Relaxed structures: R-3m LiCoO2(0001) on Pca21 ZrO2(210)

8 cells of LiCoO2(0001) on 1 of ZrO2(210), with [1-100] along [001]; the film is strained by +4.7% and +1.8% in the plane and −2.2% along its normal. The learned potential PET-MAD placed the film on the substrate, for up to three pairs of terminations. DFT then relaxed up to 6 Å on each side of the interface, with the rest of the substrate held and the rest of the film rigid, and the same atoms of each slab alone.

The interface (32 Co, 32 Li, 128 O and 32 Zr atoms), relaxed in r2SCAN+rVV10:
224
Lattice="5.0854 0 0 0 11.4182 0 0 0 50.4" pbc="T T F"
O 1.183 0.812 6.911
O 0.908 6.383 6.928
Zr 0.156 10.696 7.582
Zr 2.077 5.038 7.745
O 1.365 9.082 7.719
O 0.933 3.413 7.898
O 3.963 8.962 7.896
O 3.45 3.358 7.992
O 3.495 0.03 8.303
Zr 2.285 1.734 8.346
Zr 0.126 7.461 8.451
O 3.485 6.183 8.639
Zr 2.652 9.583 9.324
O 0.963 10.987 9.4
O 0.988 5.552 9.456
Zr 4.877 3.674 9.597
O 1.147 2.076 10.035
O 1.335 8.084 10.149
O 3.71 1.989 10.25
O 3.888 8.02 10.347
O 3.226 4.455 10.659
Zr 2.62 6.39 10.687
Zr 5.037 0.492 10.993
O 3.323 10.703 10.96
O 0.657 3.892 11.686
Zr 2.471 2.771 11.761
Zr 0.025 8.291 12.028
O 0.736 10.186 12.032
O 1.272 6.563 12.341
O 1.272 1.2 12.521
O 3.814 6.478 12.505
O 3.814 1.115 12.684
O 3.252 8.909 12.967
Zr 2.551 10.823 12.993
O 3.252 3.834 13.297
Zr 0.008 4.964 13.281
Zr 2.551 7.206 14.082
O 0.709 8.336 14.066
Zr 0.008 1.347 14.37
O 0.709 3.261 14.396
O 1.272 11.055 14.679
O 3.814 10.97 14.843
O 1.272 5.692 14.859
O 3.814 5.607 15.022
O 3.252 1.983 15.305
Zr 2.551 3.897 15.331
O 3.252 8.326 15.635
Zr 0.008 9.456 15.619
Zr 2.551 0.28 16.421
O 0.709 1.41 16.404
Zr 0.008 5.839 16.708
O 0.709 7.753 16.735
O 1.272 4.129 17.017
O 3.814 4.044 17.181
O 1.272 10.184 17.197
O 3.814 10.099 17.361
O 3.252 6.475 17.643
Zr 2.551 8.389 17.67
O 3.252 1.4 17.973
Zr 0.008 2.53 17.957
O 0.709 5.902 18.743
Zr 2.551 4.772 18.759
Zr 0.008 10.331 19.046
O 0.709 0.827 19.073
O 1.272 8.621 19.355
O 1.272 3.258 19.535
O 3.814 8.536 19.519
O 3.807 3.141 19.658
Zr 2.527 1.435 20.031
O 3.249 10.961 19.957
O 3.267 5.823 20.33
Zr 5.053 6.985 20.297
Zr 2.535 9.263 21.102
O 0.769 10.461 21.094
Zr 5.043 3.417 21.261
O 0.711 5.258 21.566
O 3.884 1.572 21.797
O 1.308 1.912 21.784
O 1.223 7.737 21.815
O 3.739 7.601 22.017
O 3.33 4.025 22.247
Zr 2.505 5.873 22.543
O 3.355 10.323 22.628
Zr 0.074 0.123 22.709
Zr 2.774 2.342 23.474
Zr 5.006 7.942 23.576
O 0.843 9.792 23.834
O 1.397 0.891 24.132
O 1.599 3.909 24.227
O 3.89 6.073 24.178
O 1.281 6.565 24.211
O 3.891 0.652 24.34
O 4.147 3.236 24.715
O 3.475 8.736 24.679
Zr 2.574 10.568 24.683
Zr 0.143 4.873 25.199
Li 2.686 7.105 25.351
Li 0.004 1.589 25.468
Li 2.694 3.479 25.856
Li 4.187 8.967 26.262
O 3.175 10.469 26.875
O 0.682 0.52 27.009
O 0.733 3.408 27.027
O 0.685 6.108 27.017
O 0.712 9.017 27.029
O 3.217 1.966 27.064
O 3.296 4.764 27.07
O 3.247 7.578 27.097
Co 2.36 0.515 27.937
Co 4.943 10.504 27.944
Co 4.914 1.924 27.989
Co 2.403 6.172 28.023
Co 4.936 7.591 28.017
Co 2.357 9.034 27.978
Co 2.399 3.344 28.075
Co 4.938 4.755 28.074
O 4.064 0.486 28.932
O 4.075 9.059 28.948
O 1.503 10.486 28.93
O 1.528 1.897 28.985
O 4.08 3.328 29.04
O 1.536 4.777 29.043
O 4.067 6.187 29.028
O 1.536 7.612 28.986
Li 3.258 10.483 30.247
Li 0.706 0.487 30.255
Li 3.248 1.899 30.272
Li 0.692 3.335 30.294
Li 3.239 4.765 30.304
Li 0.719 6.187 30.3
Li 3.245 7.627 30.275
Li 0.689 9.057 30.258
O 2.424 0.483 31.562
O 4.966 1.911 31.562
O 2.424 3.338 31.562
O 4.966 4.765 31.562
O 2.424 6.192 31.562
O 4.966 7.62 31.562
O 2.424 9.047 31.562
O 4.966 10.474 31.562
Co 4.11 0.483 32.545
Co 1.567 1.91 32.545
Co 4.11 3.338 32.545
Co 1.567 4.765 32.545
Co 4.11 6.192 32.545
Co 1.567 7.62 32.545
Co 4.11 9.047 32.545
Co 1.567 10.474 32.545
O 0.711 0.483 33.528
O 3.254 1.91 33.528
O 0.711 3.337 33.528
O 3.254 4.764 33.528
O 0.711 6.192 33.528
O 3.254 7.619 33.528
O 0.711 9.046 33.528
O 3.254 10.474 33.528
Li 2.415 0.483 34.804
Li 4.957 1.911 34.804
Li 2.415 3.338 34.804
Li 4.957 4.765 34.804
Li 2.415 6.192 34.804
Li 4.957 7.62 34.804
Li 2.415 9.047 34.804
Li 4.957 10.474 34.804
O 4.119 0.483 36.079
O 1.576 1.911 36.079
O 4.119 3.338 36.079
O 1.576 4.765 36.079
O 4.119 6.192 36.079
O 1.576 7.62 36.079
O 4.119 9.047 36.079
O 1.576 10.474 36.079
Co 0.72 0.483 37.062
Co 3.263 1.91 37.062
Co 0.72 3.338 37.062
Co 3.263 4.765 37.062
Co 0.72 6.192 37.062
Co 3.263 7.62 37.062
Co 0.72 9.047 37.062
Co 3.263 10.474 37.062
O 2.406 0.483 38.045
O 4.949 1.91 38.045
O 2.406 3.337 38.045
O 4.949 4.764 38.045
O 2.406 6.192 38.045
O 4.949 7.619 38.045
O 2.406 9.046 38.045
O 4.949 10.474 38.045
Li 1.58 1.912 39.336
Li 1.58 4.767 39.336
Li 1.58 7.621 39.336
Li 1.58 10.476 39.336
Li 4.125 0.484 39.351
Li 4.125 3.339 39.351
Li 4.125 6.193 39.351
Li 4.125 9.048 39.351
O 0.741 0.485 40.649
O 3.329 1.912 40.629
O 0.741 3.339 40.649
O 3.329 4.767 40.629
O 0.741 6.194 40.649
O 3.329 7.621 40.629
O 0.741 9.048 40.649
O 3.329 10.476 40.629
Co 2.438 0.484 41.586
Co 5.006 1.911 41.649
Co 2.438 3.339 41.586
Co 5.006 4.766 41.649
Co 2.438 6.194 41.586
Co 5.006 7.62 41.649
Co 2.438 9.048 41.586
Co 5.006 10.475 41.649
O 4.098 0.483 42.625
O 1.623 1.912 42.561
O 4.098 3.338 42.625
O 1.623 4.766 42.561
O 4.098 6.192 42.625
O 1.623 7.621 42.561
O 4.098 9.047 42.625
O 1.623 10.476 42.561
Li 3.241 1.911 43.48
Li 3.241 4.766 43.48
Li 3.241 7.621 43.48
Li 3.241 10.475 43.48

The strained slab of R-3m LiCoO2(0001) alone (32 Co, 32 Li and 64 O atoms), relaxed in r2SCAN+rVV10:
128
Lattice="5.0854 0 0 0 11.4182 0 0 0 30.72" pbc="T T F"
Li 4.119 0.486 6.689
Li 4.119 3.341 6.689
Li 4.119 6.196 6.689
Li 4.119 9.05 6.689
O 3.275 1.914 7.545
O 3.274 4.768 7.545
O 3.274 7.623 7.545
O 3.275 10.477 7.545
O 0.664 0.486 7.603
O 0.663 3.341 7.602
O 0.664 6.195 7.603
O 0.664 9.05 7.603
Co 2.365 0.486 8.53
Co 2.365 3.341 8.53
Co 2.365 6.195 8.53
Co 2.365 9.05 8.53
Co 4.936 1.914 8.581
Co 4.936 4.768 8.581
Co 4.936 7.623 8.581
Co 4.936 10.477 8.581
O 1.543 1.914 9.529
O 1.543 4.768 9.529
O 1.543 7.622 9.529
O 1.543 10.477 9.529
O 4.048 0.486 9.551
O 4.048 3.341 9.55
O 4.048 6.195 9.55
O 4.048 9.05 9.551
Li 0.698 0.486 10.838
Li 3.246 1.913 10.82
Li 0.704 3.341 10.839
Li 3.248 4.766 10.82
Li 0.701 6.195 10.838
Li 3.244 7.622 10.82
Li 0.7 9.05 10.839
Li 3.245 10.476 10.82
O 2.423 0.484 12.119
O 4.966 1.912 12.119
O 2.423 3.339 12.119
O 4.966 4.766 12.119
O 2.423 6.193 12.119
O 4.966 7.621 12.119
O 2.423 9.048 12.119
O 4.966 10.475 12.119
Co 4.109 0.484 13.102
Co 1.567 1.911 13.102
Co 4.109 3.339 13.102
Co 1.567 4.766 13.102
Co 4.109 6.193 13.102
Co 1.567 7.62 13.102
Co 4.109 9.048 13.102
Co 1.567 10.475 13.102
O 0.711 0.484 14.085
O 3.253 1.911 14.085
O 0.711 3.338 14.085
O 3.253 4.765 14.085
O 0.711 6.193 14.085
O 3.253 7.62 14.085
O 0.711 9.047 14.085
O 3.253 10.475 14.085
Li 2.414 0.484 15.361
Li 4.957 1.911 15.361
Li 2.414 3.339 15.361
Li 4.957 4.766 15.361
Li 2.414 6.193 15.361
Li 4.957 7.621 15.361
Li 2.414 9.048 15.361
Li 4.957 10.475 15.361
O 4.118 0.484 16.636
O 1.575 1.912 16.636
O 4.118 3.339 16.636
O 1.575 4.766 16.636
O 4.118 6.193 16.636
O 1.575 7.621 16.636
O 4.118 9.048 16.636
O 1.575 10.475 16.636
Co 0.719 0.484 17.619
Co 3.262 1.911 17.619
Co 0.719 3.339 17.619
Co 3.262 4.766 17.619
Co 0.719 6.193 17.619
Co 3.262 7.62 17.619
Co 0.719 9.048 17.619
Co 3.262 10.475 17.619
O 2.406 0.484 18.602
O 4.948 1.911 18.602
O 2.406 3.338 18.602
O 4.948 4.765 18.602
O 2.406 6.193 18.602
O 4.948 7.62 18.602
O 2.406 9.047 18.602
O 4.948 10.475 18.602
Li 4.124 0.485 19.908
Li 1.579 1.913 19.893
Li 4.124 3.34 19.908
Li 1.579 4.768 19.893
Li 4.124 6.194 19.908
Li 1.579 7.622 19.893
Li 4.124 9.049 19.908
Li 1.579 10.477 19.893
O 0.74 0.485 21.205
O 3.329 1.913 21.186
O 0.74 3.34 21.205
O 3.329 4.768 21.186
O 0.74 6.195 21.205
O 3.329 7.622 21.186
O 0.74 9.049 21.205
O 3.329 10.477 21.186
Co 2.437 0.485 22.143
Co 2.437 3.34 22.143
Co 2.437 6.194 22.143
Co 2.437 9.049 22.143
Co 5.005 1.912 22.206
Co 5.005 4.767 22.206
Co 5.005 7.621 22.206
Co 5.005 10.476 22.206
O 1.622 1.913 23.118
O 1.622 4.767 23.118
O 1.622 7.622 23.118
O 1.622 10.476 23.118
O 4.097 0.484 23.181
O 4.097 3.338 23.181
O 4.097 6.193 23.181
O 4.097 9.048 23.181
Li 3.24 1.912 24.036
Li 3.24 4.767 24.036
Li 3.24 7.621 24.036
Li 3.24 10.476 24.036
